Relaxed structures: P-3m1 SnS2(0001) on P63/mmc MoS2(0001)

3 cells of SnS2(0001) on 4 of MoS2(0001), with [01-10] along [11-20]; the film is strained by +0.1% and +0.1% in the plane and +0.1% along its normal. The learned potential PET-MAD placed the film on the substrate, for up to three pairs of terminations. DFT then relaxed up to 6 Å on each side of the interface, with the rest of the substrate held and the rest of the film rigid, and the same atoms of each slab alone.

The interface (16 Mo, 56 S and 12 Sn atoms), relaxed in r2SCAN+rVV10:
84
Lattice="6.3495 0 0 -3.1748 5.4989 0 0 0 60.48" pbc="T T F"
S 1.586 0.918 7.448
S 4.761 0.918 7.448
S -0.001 3.667 7.448
S 3.174 3.667 7.448
Mo -0.002 1.833 9.004
Mo 3.173 1.833 9.004
Mo -1.59 4.583 9.004
Mo 1.585 4.583 9.004
S 1.585 0.918 10.56
S 4.76 0.918 10.56
S -0.002 3.668 10.56
S 3.173 3.668 10.56
S 0 1.833 13.609
S 3.175 1.833 13.609
S -1.587 4.582 13.609
S 1.587 4.582 13.609
Mo 1.587 0.916 15.165
Mo 4.762 0.916 15.165
Mo 0 3.666 15.165
Mo 3.175 3.666 15.165
S 0 1.833 16.721
S 3.175 1.833 16.721
S -1.587 4.582 16.721
S 1.587 4.582 16.721
S 1.587 0.916 19.81
S 4.762 0.916 19.81
S 0 3.666 19.81
S 3.175 3.666 19.81
Mo 0 1.833 21.366
Mo 3.175 1.833 21.366
Mo -1.587 4.582 21.366
Mo 1.587 4.582 21.366
S 1.587 0.916 22.922
S 4.762 0.916 22.922
S 0 3.666 22.922
S 3.175 3.666 22.922
S 0.003 1.833 25.971
S 3.173 1.832 25.969
S -1.582 4.579 25.969
S 1.592 4.586 25.969
Mo 1.588 0.912 27.524
Mo 4.763 0.921 27.524
Mo 0.008 3.665 27.524
Mo 3.178 3.666 27.523
S 0.003 1.832 29.084
S 3.168 1.832 29.075
S -1.579 4.573 29.074
S 1.595 4.592 29.074
S 4.279 1.824 32.362
S 1.095 3.651 32.363
S -2.079 5.498 32.363
Sn 2.154 1.825 33.826
Sn -1.017 3.656 33.825
Sn 2.158 5.493 33.825
S 0.039 1.825 35.293
S 3.215 3.658 35.283
S 0.04 5.491 35.284
S 4.272 1.824 38.294
S 1.097 3.656 38.294
S -2.078 5.489 38.294
Sn 2.154 1.824 39.758
Sn -1.021 3.657 39.758
Sn 2.154 5.49 39.758
S 0.035 1.824 41.222
S 3.21 3.657 41.222
S 0.035 5.49 41.222
S 4.272 1.824 44.23
S 1.097 3.656 44.23
S -2.078 5.489 44.23
Sn 2.154 1.824 45.694
Sn -1.021 3.657 45.694
Sn 2.154 5.49 45.694
S 0.035 1.824 47.157
S 3.21 3.657 47.157
S 0.035 5.49 47.157
S 4.27 1.83 50.158
S 1.095 3.663 50.158
S -2.079 5.496 50.158
Sn 2.154 1.831 51.621
Sn -1.02 3.664 51.621
Sn 2.154 5.497 51.621
S 0.036 1.831 53.085
S 3.211 3.664 53.085
S 0.036 5.497 53.085

The strained slab of P-3m1 SnS2(0001) alone (24 S and 12 Sn atoms), relaxed in r2SCAN+rVV10:
36
Lattice="6.3495 0 0 -3.1748 5.4989 0 0 0 34.56" pbc="T T F"
S 4.274 1.825 6.924
S 1.098 3.657 6.922
S -2.075 5.489 6.922
Sn 2.158 1.825 8.385
Sn -1.017 3.658 8.386
Sn 2.158 5.491 8.385
S 0.042 1.824 9.848
S 3.215 3.658 9.848
S 0.04 5.491 9.848
S 4.271 1.823 12.848
S 1.097 3.655 12.848
S -2.078 5.488 12.848
Sn 2.153 1.823 14.312
Sn -1.022 3.656 14.312
Sn 2.153 5.489 14.312
S 0.035 1.823 15.775
S 3.209 3.656 15.775
S 0.034 5.489 15.775
S 4.271 1.823 18.784
S 1.097 3.655 18.784
S -2.078 5.488 18.784
Sn 2.153 1.823 20.248
Sn -1.022 3.656 20.248
Sn 2.153 5.489 20.248
S 0.035 1.823 21.711
S 3.209 3.656 21.711
S 0.034 5.489 21.711
S 4.27 1.829 24.712
S 1.095 3.662 24.712
S -2.08 5.495 24.712
Sn 2.154 1.83 26.174
Sn -1.021 3.663 26.174
Sn 2.154 5.496 26.174
S 0.036 1.83 27.638
S 3.21 3.663 27.638
S 0.036 5.496 27.638
